Relaxed structures: Im-3m Nb(110) on Pm-3m NbIr3(100)

6 cells of Nb(110) on 3 of NbIr3(100), with [1-1-1] along [011]; the film is strained by +2.2% and −3.6% in the plane and +1.3% along its normal. The learned potential PET-MAD placed the film on the substrate, for up to three pairs of terminations. DFT then relaxed up to 6 Å on each side of the interface, with the rest of the substrate held and the rest of the film rigid, and the same atoms of each slab alone.

The interface (Ir27Nb39), relaxed in r2SCAN+rVV10:
66
Lattice="3.8878 3.8878 0 -7.7755 3.8878 0 0 0 34.56" pbc="T T F"
Ir -1.941 1.939 6.747
Nb -7.77 3.886 6.729
Nb -3.882 3.886 6.729
Nb 0.006 3.886 6.729
Ir -5.828 5.827 6.747
Ir -1.941 5.827 6.747
Ir 0.002 1.939 8.615
Ir -5.829 3.886 8.615
Ir -1.942 3.886 8.615
Ir 1.946 3.886 8.615
Ir -3.886 5.826 8.615
Ir 0.002 5.826 8.615
Ir -1.944 1.942 10.578
Nb -7.773 3.888 10.626
Nb -3.886 3.888 10.626
Nb 0.002 3.888 10.626
Ir -5.832 5.83 10.578
Ir -1.944 5.83 10.578
Ir 0.001 1.947 12.514
Ir -5.835 3.888 12.517
Ir -1.943 3.887 12.512
Ir 1.949 3.885 12.517
Ir -3.886 5.825 12.514
Ir 0.001 5.83 12.519
Ir -1.939 1.942 14.468
Nb -3.889 3.887 14.516
Nb 0.003 3.886 14.516
Ir -5.831 5.83 14.48
Ir -1.947 5.83 14.468
Nb -3.887 7.774 14.528
Ir 0.026 1.964 16.388
Ir -5.86 3.852 16.398
Ir -1.943 3.887 16.376
Ir 1.975 3.921 16.398
Ir -3.911 5.809 16.388
Ir 0.001 5.83 16.388
Nb -1.589 2.278 18.522
Nb -4.256 3.545 18.496
Nb 0.368 4.225 18.494
Nb -2.299 5.492 18.523
Nb -5.831 5.83 18.497
Nb -3.887 7.774 18.465
Nb 0.3 2.237 20.865
Nb -2.918 2.918 20.905
Nb -6.134 3.59 20.85
Nb 2.248 4.18 20.85
Nb -0.968 4.851 20.905
Nb -4.186 5.533 20.865
Nb -1.294 2.588 23.249
Nb -4.534 3.236 23.249
Nb 0.65 4.532 23.249
Nb -2.59 5.18 23.249
Nb -5.83 5.828 23.249
Nb -3.886 7.772 23.249
Nb 0.325 2.266 25.617
Nb -2.915 2.914 25.617
Nb -6.154 3.562 25.617
Nb 2.269 4.21 25.617
Nb -0.971 4.858 25.617
Nb -4.21 5.506 25.617
Nb 1.942 1.943 27.865
Nb -1.298 2.591 27.865
Nb -4.538 3.239 27.865
Nb 3.886 3.887 27.865
Nb 0.646 4.535 27.865
Nb -2.594 5.183 27.865

The strained slab of Im-3m Nb(110) alone (Nb30), relaxed in r2SCAN+rVV10:
30
Lattice="3.8878 3.8878 0 -7.7755 3.8878 0 0 0 22.4" pbc="T T F"
Nb -1.303 2.582 6.586
Nb -4.543 3.23 6.586
Nb 0.641 4.526 6.586
Nb -2.599 5.174 6.586
Nb -5.839 5.822 6.586
Nb -3.895 7.766 6.586
Nb 0.321 2.257 8.833
Nb -2.919 2.905 8.833
Nb -6.159 3.553 8.833
Nb 2.264 4.201 8.833
Nb -0.975 4.849 8.833
Nb -4.215 5.497 8.833
Nb -1.298 2.579 11.198
Nb -4.538 3.227 11.198
Nb 0.646 4.523 11.198
Nb -2.594 5.171 11.198
Nb -5.834 5.819 11.198
Nb -3.89 7.762 11.198
Nb 0.321 2.257 13.566
Nb -2.919 2.905 13.566
Nb -6.159 3.553 13.566
Nb 2.265 4.2 13.566
Nb -0.975 4.848 13.566
Nb -4.215 5.496 13.566
Nb -1.302 2.582 15.814
Nb -4.542 3.23 15.814
Nb 0.642 4.526 15.814
Nb -2.598 5.173 15.814
Nb -5.838 5.821 15.814
Nb -3.894 7.765 15.814

The interface (Ir27Nb39), relaxed in r2SCAN+rVV10:
66
Lattice="3.8878 3.8878 0 -7.7755 3.8878 0 0 0 34.56" pbc="T T F"
Ir -3.885 1.945 6.668
Ir 0.003 1.945 6.668
Ir -5.828 3.885 6.668
Ir -1.94 3.885 6.668
Ir 1.948 3.885 6.668
Ir -3.885 5.832 6.668
Nb 0.002 0.001 8.431
Nb -3.886 3.889 8.431
Nb 0.002 3.889 8.431
Ir -1.944 1.942 8.491
Ir -5.832 5.83 8.491
Ir -1.944 5.83 8.491
Ir 0 1.942 10.469
Ir -5.833 3.887 10.47
Ir -1.945 3.887 10.47
Ir 1.943 3.887 10.47
Ir -3.888 5.83 10.469
Ir 0 5.83 10.469
Nb 0.001 0.002 12.362
Ir -1.945 1.945 12.4
Nb -3.888 3.887 12.361
Nb -0.003 3.884 12.362
Ir -5.831 5.829 12.4
Ir -1.944 5.831 12.4
Ir -0.001 1.943 14.351
Ir -3.885 1.96 14.373
Ir -5.855 3.885 14.355
Ir -1.922 3.889 14.355
Ir 1.943 3.887 14.361
Ir -3.892 5.815 14.373
Nb -3.888 3.887 16.203
Nb 0.056 3.918 16.209
Nb 3.831 3.857 16.209
Ir -1.912 1.983 16.328
Ir -5.865 5.792 16.328
Ir -1.944 5.831 16.32
Nb -0.002 1.944 18.559
Nb -3.435 2.357 18.567
Nb -6.256 3.472 18.569
Nb 1.942 3.888 18.596
Nb -1.523 4.305 18.569
Nb -4.344 5.42 18.567
Nb 1.625 1.629 20.947
Nb -1.63 2.261 20.947
Nb -4.863 2.916 20.942
Nb 3.568 3.578 20.949
Nb 0.315 4.2 20.95
Nb -2.917 4.862 20.942
Nb -0.002 1.945 23.292
Nb -3.242 2.593 23.292
Nb -6.482 3.241 23.292
Nb 1.942 3.889 23.292
Nb -1.298 4.537 23.292
Nb -4.538 5.185 23.292
Nb 1.617 1.623 25.66
Nb -1.623 2.271 25.66
Nb -4.863 2.919 25.66
Nb 3.561 3.567 25.66
Nb 0.321 4.215 25.66
Nb -2.919 4.863 25.66
Nb -0.006 1.948 27.909
Nb -3.246 2.596 27.909
Nb -6.486 3.244 27.909
Nb 1.938 3.892 27.909
Nb -1.302 4.54 27.909
Nb -4.542 5.188 27.909
